Relaxed surfaces of Sr2CdS3 (Pnma)

Miller indices refer to the conventional cell with roughly a = 8.6 Å, b = 4.2 Å, c = 16.6 Å. A slab's termination, or an adsorbate's site, needn't be the most stable one. Unless it was free, the lattice is the bulk crystal's, which may come from another functional.

A (001) slab (4 Cd, 12 S and 8 Sr atoms), relaxed in r2SCAN+rVV10 with the first 8 atoms held:
24
Lattice="4.1301 0 0 0 8.7635 0 0 0 30.389" pbc="T T F"
Sr 3.098 0.837 13.353
S 1.033 7.322 13.502
S 1.033 2.94 14.232
Sr 3.098 5.219 14.381
Cd 1.033 7.858 16.008
S 3.098 0.473 16.436
S 1.033 5.494 16.825
Sr 1.033 2.531 17.217
S 1.033 3.642 7.944
Cd 3.098 5.096 8.17
S 3.098 7.518 8.541
Sr 3.098 1.63 8.879
Sr 1.033 6.965 10.518
S 1.033 1.103 10.935
S 3.098 4.837 11.242
Cd 1.033 3.468 11.706
Sr 3.098 6.221 18.851
S 3.098 3.285 19.24
S 1.033 8.335 19.467
Cd 3.098 0.927 20.066
Sr 1.033 3.562 21.648
S 3.098 5.801 21.943
Sr 1.033 7.883 22.38
S 3.098 1.346 22.563

A (101) slab (8 Cd, 24 S and 16 Sr atoms), relaxed in r2SCAN+rVV10:
48
Lattice="4.1301 0 0 0 18.786 0 0 0 30.6278" pbc="T T F"
Cd 1.033 10.223 8.028
S 1.033 1.618 8.053
S 1.033 7.845 8.508
S 3.098 11.553 8.5
Cd 3.098 1.866 9.367
Sr 1.033 17.629 9.415
Sr 1.033 5.13 9.559
S 3.098 15.485 9.782
Sr 1.033 13.361 10.005
Sr 3.098 8.803 10.483
S 3.098 3.819 11.044
S 3.098 0.023 11.215
S 1.033 10.716 11.764
S 1.033 6.844 11.932
Sr 1.033 1.793 12.514
Sr 3.098 16.256 12.778
S 1.033 14.14 12.917
Cd 1.033 8.825 13.453
Sr 3.098 5.551 13.578
Sr 3.098 11.876 13.741
S 1.033 17.952 14.262
S 3.098 2.706 14.58
S 3.098 8.937 14.874
Cd 3.098 0.222 15.215
Cd 1.033 14.476 15.413
S 1.033 5.761 15.754
S 1.033 11.992 16.048
S 3.098 15.532 16.366
Sr 1.033 2.822 16.887
Sr 1.033 9.147 17.049
Cd 3.098 5.873 17.174
S 3.098 0.557 17.711
Sr 1.033 17.228 17.85
Sr 3.098 12.905 18.114
S 3.098 7.854 18.696
S 3.098 3.982 18.863
S 1.033 14.675 19.413
S 1.033 10.879 19.583
Sr 1.033 5.895 20.145
Sr 3.098 1.337 20.623
S 1.033 17.999 20.846
Sr 3.098 9.568 21.069
Sr 3.098 15.855 21.212
Cd 1.033 12.832 21.261
S 1.033 3.145 22.128
S 3.098 6.853 22.12
Cd 3.098 4.475 22.6
S 3.098 13.08 22.575

A (100) slab (8 Cd, 24 S and 16 Sr atoms), relaxed in r2SCAN+rVV10:
48
Lattice="4.1301 0 0 0 16.6167 0 0 0 32.2475" pbc="T T F"
Sr 1.033 8.985 8.041
S 1.033 11.865 8.158
S 3.098 7.052 8.358
Cd 1.033 14.228 8.711
S 1.033 1.985 8.894
Sr 1.033 4.902 9.068
S 3.098 15.046 9.855
Cd 3.098 2.031 10.25
Sr 3.098 11.866 10.394
S 1.033 9.448 10.818
S 3.098 4.64 11.151
Sr 3.098 7.53 11.612
Sr 1.033 15.875 11.967
S 1.033 12.85 12.446
S 3.098 1.231 12.706
Sr 1.033 3.607 13.111
Cd 1.033 10.398 13.136
S 1.033 6.75 13.628
S 3.098 9.887 14.454
Sr 3.098 12.998 14.737
Cd 3.098 6.245 14.95
S 1.033 15.418 14.944
S 3.098 3.75 15.422
Sr 3.098 0.771 15.718
Sr 1.033 9.079 16.53
S 1.033 12.059 16.826
S 3.098 7.109 17.304
Cd 1.033 14.553 17.298
Sr 1.033 4.69 17.511
S 1.033 1.579 17.794
S 3.098 15.058 18.62
Cd 3.098 2.089 19.112
Sr 3.098 11.915 19.136
S 1.033 9.54 19.541
S 3.098 4.541 19.802
Sr 3.098 7.566 20.281
Sr 1.033 15.839 20.635
S 1.033 12.949 21.096
S 3.098 1.139 21.429
Sr 1.033 3.557 21.854
Cd 1.033 10.339 21.997
S 1.033 6.737 22.393
Sr 3.098 13.21 23.179
S 3.098 10.293 23.353
Cd 3.098 5.919 23.537
S 1.033 15.361 23.89
S 3.098 3.557 24.09
Sr 3.098 0.677 24.207
